Relaxed structures from a DFT study of these cases:
- a 2-atom Cu cluster on monolayer 1T-PtSe2
- a single Cu adatom on monolayer 1T-PtSe2
- a 3-atom Cu cluster on monolayer 1T-PtSe2
- a 4-atom Cu cluster on monolayer 1T-PtSe2
- a 5-atom Cu cluster on monolayer 1T-PtSe2
- a 6-atom Cu cluster on monolayer 1T-PtSe2

They can include metastable forms and reference structures, such as a clean host or a free molecule. Learned potentials proposed many of the starting structures, and made any amorphous part.

A slab (Cu4Pt16Se32), relaxed in r2SCAN+rVV10:
52
Lattice="14.7368 0 0 7.3684 12.7624 0 0 0 21.2" pbc="T T F"
Se 14.707 2.112 1.93
Se 12.866 5.299 1.93
Se 7.396 8.524 1.907
Se 3.726 2.149 2.033
Se 11.052 2.127 1.962
Se 9.242 5.245 1.958
Se 5.496 5.315 2.024
Se 16.596 5.328 1.999
Se 11.088 8.512 1.966
Se 14.777 8.533 2.033
Se 18.404 8.483 2.024
Se 9.231 11.727 1.966
Se 12.91 11.707 2.029
Se 20.216 11.763 1.957
Se 7.341 2.138 2.08
Se 16.575 11.67 2.08
Pt 7.386 6.411 3.247
Pt 5.561 9.573 3.246
Pt 3.688 0.011 3.335
Pt 14.726 0.007 3.279
Pt 12.884 3.185 3.274
Pt 16.551 3.186 3.291
Pt 11.054 6.369 3.279
Pt 14.719 6.36 3.292
Pt 9.229 9.583 3.264
Pt 12.906 9.57 3.336
Pt 7.368 0 3.383
Pt 11.041 0.024 3.353
Pt 5.531 3.212 3.408
Pt 9.226 3.168 3.353
Pt 18.408 6.373 3.361
Pt 16.601 9.565 3.408
Se 1.816 1.067 4.624
Se 12.904 1.078 4.626
Se 14.706 4.236 4.607
Se 11.07 4.255 4.626
Se 12.885 7.421 4.625
Se 5.581 7.477 4.641
Se 9.215 7.455 4.581
Se 7.379 10.635 4.58
Se 11.043 10.63 4.634
Se 5.519 1.062 4.704
Se 9.215 1.066 4.71
Se 3.621 4.206 4.749
Se 7.32 4.382 4.742
Se 18.508 10.53 4.742
Se 14.733 10.63 4.704
Se 16.51 7.414 4.75
Cu 18.185 6.234 6.091
Cu 5.747 5.453 6.264
Cu 18.627 8.624 6.258
Cu 4.735 6.991 7.815

A slab (Cu4Pt16Se32), relaxed in r2SCAN+rVV10:
52
Lattice="14.7368 0 0 7.3684 12.7624 0 0 0 21.2" pbc="T T F"
Se 5.517 5.362 1.915
Se 7.32 8.497 1.92
Se 18.486 8.474 1.916
Se 3.652 2.124 2.002
Se 7.402 2.11 1.967
Se 11.073 2.121 2.022
Se 9.229 5.31 1.969
Se 12.909 5.301 2.025
Se 16.559 5.347 1.997
Se 11.077 8.499 1.976
Se 14.772 8.505 2.025
Se 9.205 11.706 2.008
Se 12.889 11.712 2.013
Se 16.566 11.674 2.048
Se 20.259 11.716 2.011
Se 14.76 2.116 2.07
Pt 3.667 0.005 3.336
Pt 5.533 3.235 3.256
Pt 9.22 3.193 3.316
Pt 7.362 6.387 3.262
Pt 11.056 6.376 3.318
Pt 18.424 6.392 3.291
Pt 9.178 9.547 3.274
Pt 16.617 9.542 3.328
Pt 5.524 9.568 3.298
Pt 12.898 9.564 3.326
Pt 7.376 0.014 3.352
Pt 1.857 3.217 3.369
Pt 12.905 3.183 3.367
Pt 14.742 6.382 3.352
Pt 7.362 12.731 3.37
Pt 18.419 12.755 3.35
Se 5.537 1.147 4.596
Se 3.723 4.289 4.631
Se 7.361 4.276 4.598
Se 5.533 7.44 4.605
Se 9.189 7.439 4.604
Se 12.891 1.047 4.688
Se 9.214 1.075 4.666
Se 11.044 4.26 4.659
Se 14.744 4.266 4.693
Se 12.89 7.444 4.657
Se 16.608 7.439 4.654
Se 7.364 10.588 4.651
Se 11 10.612 4.675
Se 18.436 10.611 4.655
Se 1.831 1.001 4.763
Se 14.606 10.698 4.787
Cu 10.513 12.389 6.244
Cu 12.807 11.214 6.303
Cu 5.175 0.774 6.807
Cu 11.664 12.008 8.271

A slab (Cu4Pt16Se32), relaxed in PBEsol:
52
Lattice="14.8016 0 0 7.4008 12.8186 0 0 0 21.2933" pbc="T T F"
Se 3.711 2.13 2.022
Se 7.404 2.132 2.046
Se 11.09 2.148 2.02
Se 14.803 2.149 1.988
Se 5.558 5.343 2.046
Se 12.978 5.326 1.967
Se 16.642 5.333 1.988
Se 14.786 8.55 2.021
Se 9.252 11.742 2.046
Se 12.957 11.75 2.047
Se 9.266 5.355 2.055
Se 11.095 8.527 2.056
Se 7.378 8.559 2.101
Se 18.517 8.569 2.089
Se 16.667 11.741 2.081
Se 20.34 11.725 2.088
Pt 3.704 0.002 3.335
Pt 14.804 0.023 3.329
Pt 5.55 3.2 3.335
Pt 9.255 3.208 3.336
Pt 12.956 3.208 3.294
Pt 16.649 3.206 3.295
Pt 11.145 6.384 3.317
Pt 14.801 6.404 3.295
Pt 18.484 6.396 3.329
Pt 12.95 9.609 3.337
Pt 7.403 -0.001 3.351
Pt 11.106 0.028 3.363
Pt 7.393 6.397 3.368
Pt 9.257 9.627 3.37
Pt 16.63 9.596 3.364
Pt 20.348 9.616 3.427
Se 1.851 1.089 4.612
Se 5.547 1.07 4.633
Se 9.247 1.086 4.645
Se 12.969 1.107 4.629
Se 3.683 4.262 4.611
Se 7.401 4.262 4.639
Se 11.126 4.261 4.618
Se 14.801 4.273 4.588
Se 16.628 7.442 4.63
Se 12.974 7.462 4.619
Se 11.111 10.688 4.64
Se 14.784 10.677 4.646
Se 5.508 7.431 4.675
Se 9.253 7.476 4.67
Se 7.419 10.742 4.675
Se 18.477 10.697 4.698
Cu 8.232 8.065 6.663
Cu 19.458 10.125 6.712
Cu 5.875 8.11 6.838
Cu 7.012 10.082 6.837

A slab (Cu4Pt16Se32), relaxed in rev-vdW-DF2:
52
Lattice="14.8747 0 0 7.4374 12.8819 0 0 0 21.3984" pbc="T T F"
Se 3.73 2.14 2.011
Se 7.44 2.141 2.035
Se 11.144 2.163 2.005
Se 14.877 2.161 1.974
Se 13.047 5.35 1.951
Se 5.585 5.367 2.029
Se 9.312 5.381 2.04
Se 16.723 5.358 1.974
Se 11.151 8.569 2.041
Se 14.856 8.591 2.006
Se 9.301 11.802 2.03
Se 13.022 11.809 2.036
Se 7.416 8.6 2.082
Se 18.607 8.611 2.069
Se 16.748 11.8 2.068
Se 20.44 11.785 2.069
Pt 14.877 0.024 3.343
Pt 13.019 3.225 3.312
Pt 16.732 3.222 3.314
Pt 11.2 6.416 3.332
Pt 14.873 6.435 3.313
Pt 18.574 6.426 3.343
Pt 3.723 0.002 3.355
Pt 7.44 -0.001 3.372
Pt 11.161 0.029 3.378
Pt 5.578 3.216 3.354
Pt 9.3 3.224 3.355
Pt 7.429 6.429 3.383
Pt 16.712 9.643 3.379
Pt 9.303 9.675 3.384
Pt 13.014 9.657 3.355
Pt 20.449 9.663 3.436
Se 14.874 4.294 4.637
Se 1.859 1.093 4.662
Se 5.574 1.076 4.686
Se 9.295 1.09 4.696
Se 13.033 1.112 4.677
Se 3.701 4.285 4.661
Se 7.438 4.285 4.689
Se 11.18 4.285 4.667
Se 5.533 7.468 4.713
Se 9.298 7.513 4.719
Se 13.036 7.498 4.667
Se 16.71 7.479 4.677
Se 11.164 10.739 4.69
Se 14.859 10.728 4.696
Se 18.573 10.747 4.744
Se 7.454 10.797 4.713
Cu 8.294 8.092 6.784
Cu 19.532 10.188 6.829
Cu 5.899 8.142 6.925
Cu 7.051 10.141 6.924

A slab (Cu4Pt16Se32), relaxed in PBEsol:
52
Lattice="14.8016 0 0 7.4008 12.8186 0 0 0 21.2933" pbc="T T F"
Se 7.43 8.562 1.933
Se 11.091 2.13 2.035
Se 14.766 2.123 1.977
Se 9.286 5.257 2.008
Se 12.92 5.316 1.977
Se 16.668 5.351 2.036
Se 11.139 8.546 2.004
Se 9.27 11.783 2.004
Se 20.297 11.823 2.008
Se 7.378 2.15 2.139
Se 3.742 2.162 2.075
Se 5.518 5.336 2.059
Se 18.482 8.52 2.059
Se 14.845 8.569 2.075
Se 16.651 11.725 2.138
Se 12.972 11.762 2.071
Pt 7.419 6.438 3.246
Pt 5.585 9.616 3.246
Pt 3.706 0.011 3.345
Pt 14.792 0.008 3.294
Pt 12.939 3.198 3.3
Pt 16.625 3.202 3.302
Pt 11.103 6.397 3.294
Pt 14.785 6.387 3.302
Pt 9.27 9.625 3.264
Pt 12.964 9.613 3.345
Pt 7.4 0 3.408
Pt 11.09 0.018 3.395
Pt 5.551 3.23 3.427
Pt 9.261 3.186 3.394
Pt 18.49 6.402 3.37
Pt 16.675 9.602 3.426
Se 1.827 1.074 4.604
Se 12.967 1.081 4.625
Se 11.121 4.28 4.625
Se 14.776 4.258 4.59
Se 5.606 7.51 4.616
Se 9.252 7.49 4.553
Se 12.945 7.455 4.604
Se 7.412 10.677 4.553
Se 11.09 10.676 4.609
Se 5.538 1.068 4.689
Se 9.25 1.068 4.717
Se 3.636 4.236 4.729
Se 7.344 4.415 4.721
Se 16.59 7.441 4.729
Se 18.597 10.562 4.72
Se 14.795 10.671 4.688
Cu 18.276 6.269 6.055
Cu 5.767 5.479 6.233
Cu 18.712 8.657 6.23
Cu 4.765 7.026 7.774

A slab (Cu4Pt16Se32), relaxed in rev-vdW-DF2:
52
Lattice="14.8747 0 0 7.4374 12.8819 0 0 0 21.3984" pbc="T T F"
Se 7.467 8.605 1.933
Se 11.158 2.148 1.996
Se 14.843 2.132 1.962
Se 9.326 5.294 1.987
Se 12.986 5.347 1.962
Se 16.754 5.38 2.033
Se 11.19 8.592 1.995
Se 9.317 11.835 1.994
Se 20.403 11.871 1.987
Se 3.758 2.168 2.061
Se 7.413 2.158 2.109
Se 5.544 5.369 2.056
Se 14.913 8.611 2.061
Se 18.578 8.557 2.056
Se 13.032 11.818 2.056
Se 16.731 11.783 2.108
Pt 14.864 0.006 3.308
Pt 13.005 3.215 3.311
Pt 16.707 3.217 3.325
Pt 11.156 6.429 3.309
Pt 14.858 6.42 3.325
Pt 7.455 6.468 3.277
Pt 5.611 9.663 3.277
Pt 9.315 9.672 3.295
Pt 3.723 0.01 3.365
Pt 7.437 0 3.414
Pt 11.146 0.021 3.386
Pt 5.581 3.244 3.438
Pt 9.31 3.202 3.386
Pt 18.584 6.435 3.405
Pt 13.026 9.66 3.365
Pt 16.756 9.653 3.437
Se 14.847 4.278 4.641
Se 9.301 7.523 4.612
Se 7.447 10.735 4.612
Se 1.833 1.076 4.654
Se 5.57 1.072 4.733
Se 9.301 1.076 4.746
Se 13.024 1.085 4.661
Se 11.171 4.296 4.661
Se 13.005 7.491 4.655
Se 5.642 7.551 4.673
Se 11.147 10.73 4.666
Se 14.87 10.728 4.733
Se 3.658 4.244 4.78
Se 7.383 4.424 4.767
Se 16.664 7.487 4.781
Se 18.68 10.624 4.766
Cu 18.372 6.304 6.141
Cu 5.824 5.5 6.359
Cu 18.811 8.727 6.352
Cu 4.777 7.056 7.912

A slab (Cu5Pt16Se32, net moment 1 μB), relaxed in r2SCAN+rVV10:
53
Lattice="14.7368 0 0 7.3684 12.7624 0 0 0 21.2" pbc="T T F"
Se 5.529 5.319 1.942
Se 11.06 2.131 1.984
Se 14.746 2.133 2.02
Se 3.686 2.162 2.015
Se 7.347 2.182 1.956
Se 9.199 5.309 1.959
Se 12.9 5.326 2.024
Se 16.61 5.302 2.015
Se 7.355 8.502 1.958
Se 11.074 8.521 2.044
Se 14.693 8.516 2.038
Se 18.459 8.461 1.954
Se 9.221 11.7 2.024
Se 12.879 11.658 2.039
Se 16.58 11.7 1.97
Se 20.27 11.703 1.984
Pt -0.002 -0.001 3.332
Pt 7.379 0.017 3.288
Pt 11.055 0.001 3.304
Pt 5.53 3.232 3.322
Pt 9.207 3.196 3.297
Pt 12.893 3.19 3.333
Pt 3.722 6.364 3.322
Pt 7.362 6.378 3.287
Pt 11.027 6.37 3.33
Pt 5.529 9.566 3.296
Pt 9.188 9.555 3.33
Pt 16.599 9.573 3.286
Pt 3.673 0.002 3.357
Pt 1.847 3.194 3.356
Pt 14.733 6.371 3.357
Pt 12.89 9.57 3.414
Se 9.207 1.073 4.618
Se 12.885 1.058 4.646
Se 11.036 4.244 4.644
Se 7.38 4.271 4.632
Se 5.547 7.447 4.631
Se 9.18 7.427 4.642
Se 7.351 10.626 4.644
Se 18.427 10.628 4.617
Se 1.834 1.065 4.674
Se 5.545 1.059 4.661
Se 14.734 4.247 4.674
Se 3.701 4.264 4.674
Se 12.846 7.414 4.711
Se 16.586 7.464 4.659
Se 11.002 10.608 4.712
Se 14.811 10.678 4.655
Cu 15.575 8.416 6.536
Cu 13.25 12.45 6.522
Cu 13.222 8.337 6.801
Cu 11.999 10.455 6.797
Cu 14.319 10.38 6.963

A slab (Cu5Pt16Se32, net moment 1 μB), relaxed in r2SCAN+rVV10:
53
Lattice="14.7368 0 0 7.3684 12.7624 0 0 0 21.2" pbc="T T F"
Se 18.436 8.502 1.948
Se 3.682 2.137 2.01
Se 7.367 2.143 2.002
Se 11.048 2.117 2.027
Se 14.741 2.117 2.032
Se 5.521 5.345 1.951
Se 9.218 5.319 1.988
Se 12.894 5.308 2.011
Se 16.566 5.318 1.997
Se 7.359 8.506 1.951
Se 11.034 8.51 1.999
Se 14.759 8.502 2
Se 9.185 11.67 2.004
Se 12.894 11.723 2.015
Se 16.616 11.658 1.994
Se 20.269 11.697 1.991
Pt 3.672 0.015 3.331
Pt 7.384 0.016 3.318
Pt 5.525 3.223 3.313
Pt 9.206 3.217 3.335
Pt 12.894 3.184 3.348
Pt 16.583 3.215 3.342
Pt 7.366 6.385 3.295
Pt 11.05 6.382 3.325
Pt 14.735 6.38 3.333
Pt 18.418 6.386 3.303
Pt 9.176 9.545 3.324
Pt 16.616 9.539 3.323
Pt 5.527 9.564 3.295
Pt 12.896 9.562 3.316
Pt 7.356 12.738 3.349
Pt 18.437 12.736 3.343
Se 7.358 4.278 4.646
Se 5.525 7.445 4.617
Se 9.195 7.429 4.647
Se 12.892 7.452 4.646
Se 1.845 1.084 4.675
Se 5.529 1.133 4.679
Se 9.206 1.081 4.663
Se 12.893 1.054 4.678
Se 3.694 4.277 4.653
Se 11.053 4.264 4.663
Se 14.733 4.263 4.669
Se 16.59 7.429 4.655
Se 7.344 10.605 4.658
Se 11.048 10.619 4.658
Se 14.747 10.62 4.652
Se 18.445 10.604 4.656
Cu 3.248 0.682 6.487
Cu 7.844 0.691 6.509
Cu 11.7 11.361 6.762
Cu 14.134 11.367 6.761
Cu 5.544 0.572 7.021

A slab (Cu5Pt16Se32, net moment 1 μB), relaxed in r2SCAN+rVV10:
53
Lattice="14.7368 0 0 7.3684 12.7624 0 0 0 21.2" pbc="T T F"
Se 12.876 11.688 1.941
Se 3.694 2.128 1.994
Se 7.363 2.109 2.007
Se 11.062 2.132 2.017
Se 14.768 2.1 1.983
Se 5.526 5.319 2.021
Se 9.202 5.318 2.017
Se 16.577 5.316 2.019
Se 12.888 5.358 1.983
Se 7.358 8.502 2.016
Se 11.049 8.533 1.963
Se 14.743 8.516 1.993
Se 18.421 8.507 2.02
Se 9.23 11.684 1.963
Se 16.56 11.704 2.007
Se 20.26 11.693 2.018
Pt 1.863 3.173 3.333
Pt 5.53 3.184 3.332
Pt 9.196 3.194 3.346
Pt 12.914 3.202 3.301
Pt 7.366 6.382 3.347
Pt 11.047 6.421 3.318
Pt 14.732 6.408 3.333
Pt 18.419 6.38 3.346
Pt 5.525 9.569 3.346
Pt 9.209 9.571 3.315
Pt 12.891 9.582 3.298
Pt 16.575 9.578 3.332
Pt 7.401 12.737 3.319
Pt 14.701 12.742 3.313
Pt 18.416 12.749 3.347
Pt 11.06 12.754 3.298
Se 1.861 1.042 4.647
Se 5.512 1.05 4.646
Se 12.928 1.05 4.634
Se 11.056 4.291 4.634
Se 14.734 4.253 4.631
Se 12.885 7.471 4.646
Se 11.054 10.636 4.623
Se 14.717 10.63 4.646
Se 9.197 1.057 4.681
Se 3.693 4.247 4.664
Se 7.363 4.247 4.67
Se 5.524 7.444 4.67
Se 9.213 7.456 4.66
Se 16.577 7.456 4.663
Se 7.379 10.631 4.66
Se 18.413 10.634 4.669
Cu 10.199 1.645 6.702
Cu 13.876 3.766 6.719
Cu 12.565 1.65 6.809
Cu 11.389 3.69 6.813
Cu 12.724 3.1 8.62

A slab (Cu5Pt16Se32, net moment 0.9 μB), relaxed in r2SCAN+rVV10:
53
Lattice="14.7368 0 0 7.3684 12.7624 0 0 0 21.2" pbc="T T F"
Se 9.21 5.382 1.903
Se 7.439 8.473 1.891
Se 11.051 8.515 1.94
Se 7.35 2.133 1.976
Se 11.088 2.138 1.977
Se 5.508 5.31 1.999
Se 12.914 5.306 2
Se 16.578 5.296 2.025
Se 14.734 8.508 2.01
Se 18.43 8.516 2.018
Se 9.217 11.71 1.997
Se 12.854 11.654 1.998
Se 16.571 11.717 2
Se 20.265 11.671 2.024
Se 3.686 2.116 2.053
Se 14.727 2.114 2.062
Pt 9.218 3.244 3.245
Pt 7.345 0.013 3.297
Pt 11.056 0.026 3.308
Pt 3.686 6.381 3.333
Pt 7.368 6.394 3.278
Pt 11.053 6.39 3.278
Pt 14.738 6.377 3.336
Pt 5.576 9.529 3.292
Pt 12.865 9.544 3.326
Pt 9.21 9.566 3.283
Pt 16.578 9.571 3.328
Pt 1.842 3.18 3.374
Pt 5.537 3.21 3.35
Pt 12.885 3.212 3.361
Pt 7.368 12.729 3.36
Pt 11.041 12.73 3.355
Se 9.207 1.173 4.609
Se 7.402 4.287 4.618
Se 11.018 4.288 4.622
Se 5.552 7.433 4.635
Se 9.211 7.446 4.596
Se 12.878 7.427 4.647
Se 7.385 10.582 4.641
Se 1.84 1.04 4.692
Se 12.89 1.045 4.731
Se 5.51 1.05 4.707
Se 3.693 4.265 4.68
Se 14.734 4.265 4.685
Se 16.582 7.451 4.653
Se 11.032 10.597 4.656
Se 14.744 10.639 4.723
Se 18.383 10.657 4.76
Cu 14.411 12.646 6.143
Cu 18.616 12.693 6.123
Cu 16.594 11.303 6.426
Cu 9.201 0.845 6.914
Cu 15.292 12.209 8.237

A slab (Cu5Pt16Se32), relaxed in r2SCAN+rVV10:
53
Lattice="14.7368 0 0 7.3684 12.7624 0 0 0 21.2" pbc="T T F"
Se 5.523 5.315 1.945
Se 18.46 8.469 1.949
Se 11.062 2.13 1.986
Se 14.747 2.133 2.02
Se 3.684 2.158 2.014
Se 7.354 2.178 1.95
Se 9.196 5.308 1.954
Se 12.902 5.323 2.023
Se 16.605 5.302 2.014
Se 7.353 8.5 1.954
Se 11.073 8.52 2.04
Se 14.695 8.516 2.041
Se 9.219 11.702 2.023
Se 12.88 11.659 2.041
Se 16.579 11.699 1.975
Se 20.27 11.706 1.986
Pt 7.378 0.021 3.292
Pt 11.054 0.001 3.309
Pt 14.735 0 3.335
Pt 5.536 3.227 3.315
Pt 9.208 3.196 3.297
Pt 12.894 3.189 3.335
Pt 3.721 6.371 3.315
Pt 7.36 6.376 3.284
Pt 11.027 6.37 3.325
Pt 5.53 9.567 3.296
Pt 9.188 9.555 3.325
Pt 16.602 9.57 3.291
Pt 3.672 0.001 3.359
Pt 1.847 3.194 3.358
Pt 14.732 6.371 3.359
Pt 12.889 9.569 3.416
Se 9.207 1.074 4.623
Se 12.885 1.058 4.65
Se 11.036 4.245 4.644
Se 7.38 4.269 4.63
Se 5.545 7.447 4.63
Se 9.179 7.427 4.636
Se 7.352 10.625 4.644
Se 18.429 10.627 4.622
Se 1.834 1.066 4.676
Se 5.545 1.062 4.663
Se 14.735 4.246 4.676
Se 3.703 4.265 4.669
Se 12.845 7.412 4.71
Se 16.589 7.462 4.661
Se 10.999 10.609 4.71
Se 14.814 10.68 4.657
Cu 15.567 8.416 6.532
Cu 13.246 12.445 6.518
Cu 13.215 8.336 6.801
Cu 11.994 10.452 6.797
Cu 14.313 10.378 6.963

A slab (Cu5Pt16Se32), relaxed in r2SCAN+rVV10:
53
Lattice="14.7368 0 0 7.3684 12.7624 0 0 0 21.2" pbc="T T F"
Se 3.664 2.116 1.941
Se 14.761 2.12 1.937
Se 9.213 11.716 1.95
Se 7.346 2.131 1.995
Se 11.068 2.129 1.982
Se 5.503 5.29 2.011
Se 12.949 5.283 1.982
Se 16.58 5.317 1.988
Se 9.206 5.352 2.034
Se 7.367 8.51 2.027
Se 11.046 8.514 2.026
Se 14.731 8.501 2.032
Se 18.423 8.498 2.03
Se 12.902 11.695 1.99
Se 16.576 11.688 2
Se 20.257 11.691 1.984
Pt 0.002 0.003 3.288
Pt 3.683 0.003 3.293
Pt 7.366 0 3.319
Pt 11.054 0 3.312
Pt 1.844 3.182 3.292
Pt 5.487 3.161 3.316
Pt 9.211 3.18 3.314
Pt 12.936 3.162 3.303
Pt 11.077 6.389 3.333
Pt 14.751 6.36 3.346
Pt 9.206 9.605 3.329
Pt 12.89 9.595 3.347
Pt 16.577 9.568 3.347
Pt 20.265 9.597 3.342
Pt 3.673 6.358 3.351
Pt 7.348 6.396 3.352
Se 5.512 1.048 4.642
Se 1.841 1.061 4.612
Se 9.213 1.065 4.634
Se 12.907 1.051 4.632
Se 11.078 4.225 4.638
Se 14.763 4.221 4.649
Se 3.657 4.224 4.656
Se 7.365 4.226 4.673
Se 16.577 7.438 4.681
Se 5.498 7.487 4.698
Se 9.211 7.525 4.721
Se 12.902 7.454 4.669
Se 14.74 10.65 4.665
Se 7.369 10.668 4.653
Se 11.044 10.667 4.653
Se 18.416 10.654 4.66
Cu 7.169 7.008 6.246
Cu 11.694 7.008 6.603
Cu 8.147 4.911 6.781
Cu 10.578 4.934 6.781
Cu 9.383 6.893 7.051

A slab (Cu5Pt16Se32), relaxed in r2SCAN+rVV10:
53
Lattice="14.7368 0 0 7.3684 12.7624 0 0 0 21.2" pbc="T T F"
Se 3.684 2.126 2.01
Se 7.367 2.138 1.993
Se 14.742 2.124 2.003
Se 11.051 2.152 1.972
Se 5.569 5.309 1.984
Se 9.235 5.304 1.959
Se 12.873 5.306 1.972
Se 16.564 5.313 1.999
Se 7.397 8.477 1.986
Se 11.043 8.505 1.995
Se 14.718 8.504 2.014
Se 18.403 8.52 1.992
Se 9.211 11.699 2.011
Se 12.901 11.694 2.029
Se 16.573 11.718 2.013
Se 20.26 11.714 2
Pt 0 0.002 3.335
Pt 3.683 0.001 3.342
Pt 7.369 0.022 3.347
Pt 11.051 0.038 3.332
Pt 1.84 3.189 3.334
Pt 5.532 3.194 3.328
Pt 9.215 3.194 3.314
Pt 12.894 3.191 3.315
Pt 3.692 6.363 3.3
Pt 7.408 6.358 3.319
Pt 11.052 6.375 3.314
Pt 14.703 6.364 3.331
Pt 5.545 9.575 3.303
Pt 9.21 9.565 3.329
Pt 12.876 9.559 3.348
Pt 16.563 9.581 3.333
Se 3.69 4.265 4.645
Se 11.053 4.253 4.639
Se 16.582 7.423 4.636
Se 5.512 7.452 4.647
Se 7.362 10.626 4.646
Se 18.44 10.643 4.638
Se 1.84 1.065 4.663
Se 5.522 1.076 4.667
Se 9.214 1.092 4.663
Se 12.896 1.078 4.655
Se 7.384 4.245 4.653
Se 14.726 4.247 4.655
Se 9.226 7.435 4.654
Se 12.872 7.427 4.665
Se 11.039 10.633 4.668
Se 14.731 10.639 4.681
Cu 15.752 10.039 6.694
Cu 4.669 7.923 6.752
Cu 16.948 7.999 6.814
Cu 18.119 10.02 6.81
Cu 18.233 8.605 8.652

A slab (Cu5Pt16Se32), relaxed in PBEsol:
53
Lattice="14.8016 0 0 7.4008 12.8186 0 0 0 21.2933" pbc="T T F"
Se 3.681 2.125 1.979
Se 7.379 2.144 2.038
Se 11.118 2.142 2.03
Se 14.823 2.128 1.978
Se 12.998 5.309 2.037
Se 16.651 5.339 2.03
Se 12.957 11.746 2.028
Se 16.649 11.741 2.039
Se 20.346 11.742 2.025
Se 9.252 11.762 1.996
Se 5.526 5.314 2.055
Se 9.247 5.378 2.086
Se 7.407 8.548 2.079
Se 14.795 8.536 2.073
Se 18.506 8.535 2.07
Se 11.091 8.551 2.079
Pt 0.001 0.002 3.3
Pt 3.699 0.003 3.304
Pt 7.398 0 3.328
Pt 11.102 0 3.324
Pt 1.851 3.193 3.301
Pt 5.51 3.175 3.328
Pt 9.252 3.194 3.332
Pt 12.993 3.175 3.322
Pt 3.687 6.386 3.363
Pt 7.379 6.423 3.369
Pt 11.127 6.416 3.358
Pt 14.818 6.387 3.362
Pt 9.248 9.649 3.356
Pt 12.949 9.64 3.36
Pt 16.651 9.611 3.355
Pt 20.354 9.64 3.356
Se 1.848 1.065 4.594
Se 5.536 1.052 4.622
Se 9.252 1.068 4.615
Se 12.965 1.052 4.617
Se 3.67 4.24 4.636
Se 11.126 4.241 4.632
Se 14.832 4.238 4.634
Se 7.398 10.716 4.639
Se 11.099 10.717 4.64
Se 14.809 10.698 4.644
Se 18.494 10.701 4.64
Se 7.392 4.243 4.659
Se 5.512 7.52 4.678
Se 12.966 7.495 4.652
Se 16.652 7.474 4.662
Se 9.259 7.553 4.729
Cu 7.187 6.949 6.164
Cu 11.64 7.004 6.472
Cu 8.162 4.874 6.777
Cu 10.579 4.913 6.773
Cu 9.368 6.867 7.049

A slab (Cu5Pt16Se32), relaxed in rev-vdW-DF2:
53
Lattice="14.8747 0 0 7.4374 12.8819 0 0 0 21.3984" pbc="T T F"
Se 3.694 2.138 1.97
Se 7.417 2.147 2.018
Se 11.179 2.146 2.023
Se 14.893 2.14 1.978
Se 5.538 5.341 2.028
Se 13.062 5.336 2.031
Se 9.295 5.392 2.039
Se 16.727 5.371 2.033
Se 7.436 8.596 2.038
Se 11.159 8.601 2.036
Se 9.296 11.832 1.979
Se 13.024 11.807 2.017
Se 16.734 11.796 2.038
Se 20.445 11.804 2.022
Se 14.873 8.576 2.072
Se 18.596 8.577 2.072
Pt 0.002 0.004 3.328
Pt 3.716 0.005 3.324
Pt 1.858 3.212 3.329
Pt 5.538 3.193 3.341
Pt 9.297 3.209 3.339
Pt 9.297 9.692 3.343
Pt 7.435 0 3.353
Pt 11.158 -0.001 3.355
Pt 13.053 3.192 3.352
Pt 3.706 6.42 3.393
Pt 14.888 6.42 3.397
Pt 7.424 6.453 3.358
Pt 11.172 6.454 3.351
Pt 13.011 9.688 3.375
Pt 16.734 9.658 3.389
Pt 20.458 9.684 3.377
Se 1.86 1.071 4.649
Se 5.564 1.063 4.672
Se 9.296 1.08 4.67
Se 13.028 1.058 4.68
Se 3.692 4.259 4.691
Se 7.431 4.272 4.679
Se 11.16 4.277 4.678
Se 14.901 4.259 4.697
Se 5.59 7.531 4.708
Se 13.005 7.535 4.707
Se 16.735 7.511 4.729
Se 9.298 7.576 4.705
Se 18.594 10.748 4.702
Se 7.449 10.761 4.68
Se 11.146 10.764 4.678
Se 14.875 10.751 4.702
Cu 6.956 7.111 6.59
Cu 11.618 7.118 6.574
Cu 8.063 5.001 6.839
Cu 10.525 5.006 6.836
Cu 9.289 7.004 7.099

A slab (Cu5Pt16Se32), relaxed in PBEsol:
53
Lattice="14.8016 0 0 7.4008 12.8186 0 0 0 21.2933" pbc="T T F"
Se 7.4 2.147 2.037
Se 14.807 2.133 2.046
Se 11.101 2.157 2.019
Se 5.593 5.334 2.03
Se 9.274 5.328 2
Se 12.934 5.332 2.019
Se 16.635 5.339 2.047
Se 7.428 8.513 2.03
Se 11.092 8.542 2.038
Se 18.484 8.556 2.034
Se 20.346 11.766 2.047
Se 3.7 2.136 2.053
Se 14.78 8.538 2.061
Se 12.959 11.746 2.073
Se 9.252 11.751 2.053
Se 16.648 11.773 2.06
Pt 0 0.002 3.348
Pt 1.848 3.203 3.348
Pt 5.556 3.208 3.342
Pt 9.256 3.209 3.326
Pt 12.951 3.205 3.33
Pt 3.707 6.392 3.315
Pt 7.441 6.386 3.336
Pt 11.1 6.403 3.326
Pt 5.569 9.617 3.316
Pt 9.251 9.608 3.342
Pt 16.634 9.624 3.346
Pt 3.699 0.001 3.354
Pt 7.403 0.024 3.363
Pt 11.1 0.036 3.354
Pt 14.77 6.392 3.355
Pt 12.932 9.6 3.364
Se 1.849 1.069 4.645
Se 5.545 1.081 4.65
Se 9.254 1.101 4.65
Se 12.955 1.083 4.641
Se 3.706 4.283 4.628
Se 7.418 4.262 4.637
Se 11.102 4.273 4.623
Se 14.79 4.262 4.641
Se 5.537 7.485 4.629
Se 9.269 7.468 4.637
Se 16.66 7.462 4.625
Se 7.395 10.673 4.628
Se 18.519 10.683 4.625
Se 12.925 7.459 4.65
Se 11.087 10.681 4.65
Se 14.794 10.687 4.662
Cu 15.9 10.046 6.599
Cu 4.727 7.954 6.737
Cu 17.085 8.008 6.797
Cu 18.257 10.043 6.797
Cu 18.356 8.631 8.644
